Crystal record: Ti2Cu6B (Fm-3m)

This crystal was derived from Ti2Ir6B (Fm-3m; itself a constructed crystal) by replacing Ir by Cu.

Method
We optimised the atoms and lattice with plane-wave r2SCAN in VASP, keeping the symmetry. For comparison we relaxed it with the machine-learned potential PET-OMat-S and BEEF-vdW (VASP).

Computing times, on virtual CPUs of a shared Intel Xeon server
Method | k-points | One run
r2SCAN (VASP) | 7×7×7 | not given
r2SCAN (GPAW) | 7×7×7 | 70 s on 4 CPUs
BEEF-vdW (VASP) | 7×7×7 | not given
PET-OMat-S | n/a | under 1 s on 1 CPU
One run is the wall time to compute the 9-atom cell from scratch, at fixed geometry with those k-points, plus any analysis of its bands, orbitals and charges, which differs between methods.

A machine-learned potential finds that this structure, once disturbed, distorts and gains at least 111 meV per atom. BEEF-vdW is a GGA with nonlocal correlation for dispersion forces, fitted with surface chemistry in mind. The density of states is a broadened average over interpolated bands, and can be 20% or more from the value at the Fermi level itself.

Structure
The crystal is cubic (Fm-3m). Its primitive cell in extended XYZ format, in Å:
9
Lattice="0 3.809 3.809 3.809 0 3.809 3.809 3.809 0" pbc="T T T"
B 0 0 0
Ti 1.905 1.905 1.905
Ti 5.714 5.714 5.714
Cu 2.011 3.809 3.809
Cu 5.607 3.809 3.809
Cu 3.809 2.011 3.809
Cu 3.809 5.607 3.809
Cu 3.809 3.809 2.011
Cu 3.809 3.809 5.607

Properties
Formation energy (eV/atom): r2SCAN gives 0.132, PET-OMat-S gives 0.113, BEEF-vdW gives 0.160
Volume per atom (Å³): r2SCAN gives 12.28, PET-OMat-S gives 12.55, BEEF-vdW gives 12.84
Density of states at E_F (states/eV per atom): r2SCAN gives 1.07, BEEF-vdW gives 1.26

It has no band gap in r2SCAN, and the states at the Fermi level are mainly Ti d and Cu d.

Stability
At 0 K, PET-OMat-S finds it unstable against strain. In r2SCAN it is unstable against its elements.